Relaxed surfaces of ScTiN2 (R-3m)

Miller indices refer to the conventional cell with roughly a = 3.1 Å, c = 15.1 Å. A slab's termination, or an adsorbate's site, needn't be the most stable one. Unless it was free, the lattice is the bulk crystal's, which may come from another functional.

A (10-14) slab with O added as an adsorbate (16 N, 1 O, 8 Sc and 8 Ti atoms), relaxed in RPBE with the first 16 atoms held:
33
Lattice="6.1994 0 0 0 6.2321 0 0 0 21.572" pbc="T T F"
N 0 3.254 6.214
N 3.1 3.254 6.214
N 0 6.207 6.245
N 3.1 6.207 6.245
Sc 1.55 1.598 6.26
Sc 4.65 1.598 6.26
Ti 1.55 4.741 6.418
Ti 4.65 4.741 6.418
N 1.55 1.545 8.419
N 4.65 1.545 8.419
N 1.55 4.757 8.373
N 4.65 4.757 8.373
Ti 0 0.074 8.481
Ti 3.1 0.074 8.481
Sc 0 3.116 8.463
Sc 3.1 3.116 8.463
N 3.1 0.082 10.629
N 0 3.056 10.606
N 0 0.081 10.682
Ti 1.507 1.584 10.659
Ti 4.693 1.584 10.659
N 3.1 3.095 10.709
Sc 1.521 4.698 10.656
Sc 4.678 4.698 10.656
Ti 3.1 3.126 12.678
N 1.586 1.634 12.769
N 4.613 1.634 12.769
Sc 0 0.05 12.869
Sc 3.1 0.008 12.852
N 1.59 4.642 12.861
N 4.61 4.642 12.861
Ti 0 3.156 13.273
O 0 3.034 14.92

A (10-14) slab with O added as an adsorbate (16 N, 1 O, 8 Sc and 8 Ti atoms), relaxed in RPBE with the first 16 atoms held:
33
Lattice="6.1994 0 0 0 6.2321 0 0 0 21.572" pbc="T T F"
N 0 3.254 6.214
N 3.1 3.254 6.214
N 0 6.207 6.245
N 3.1 6.207 6.245
Sc 1.55 1.598 6.26
Sc 4.65 1.598 6.26
Ti 1.55 4.741 6.418
Ti 4.65 4.741 6.418
N 1.55 1.545 8.419
N 4.65 1.545 8.419
N 1.55 4.757 8.373
N 4.65 4.757 8.373
Ti 0 0.074 8.481
Ti 3.1 0.074 8.481
Sc 0 3.116 8.463
Sc 3.1 3.116 8.463
N 0.001 0.074 10.643
N 3.099 0.074 10.643
Ti 1.55 1.503 10.643
Ti 4.65 1.503 10.644
Sc 1.55 4.745 10.634
N 3.12 3.079 10.68
N 6.179 3.079 10.68
Sc 4.65 4.765 10.679
N 1.55 1.705 12.642
Ti 0 3.09 12.637
Ti 3.1 3.09 12.637
N 1.55 4.442 12.741
N 4.65 1.614 12.833
N 4.65 4.54 12.91
Sc 0.122 6.208 13.244
Sc 2.978 6.208 13.244
O 1.55 0.03 14.577

A (10-14) slab (16 N, 8 Sc and 8 Ti atoms), relaxed in RPBE with the first 16 atoms held:
32
Lattice="6.1994 0 0 0 6.2321 0 0 0 21.572" pbc="T T F"
N 0 3.254 6.214
N 3.1 3.254 6.214
N 0 6.207 6.245
N 3.1 6.207 6.245
Sc 1.55 1.598 6.26
Sc 4.65 1.598 6.26
Ti 1.55 4.741 6.418
Ti 4.65 4.741 6.418
N 1.55 1.545 8.419
N 4.65 1.545 8.419
N 1.55 4.757 8.373
N 4.65 4.757 8.373
Ti 0 0.074 8.481
Ti 3.1 0.074 8.481
Sc 0 3.116 8.463
Sc 3.1 3.116 8.463
Ti 1.549 1.529 10.588
Ti 4.65 1.529 10.588
Sc 1.549 4.724 10.608
Sc 4.65 4.724 10.608
N 0 0.061 10.654
N 3.1 0.061 10.654
N 0 3.082 10.702
N 3.1 3.082 10.701
Ti 0 3.095 12.653
Ti 3.1 3.096 12.653
Sc 0 0.005 12.814
Sc 3.1 0.007 12.813
N 1.549 1.63 12.826
N 4.65 1.63 12.826
N 1.55 4.582 12.855
N 4.649 4.582 12.855
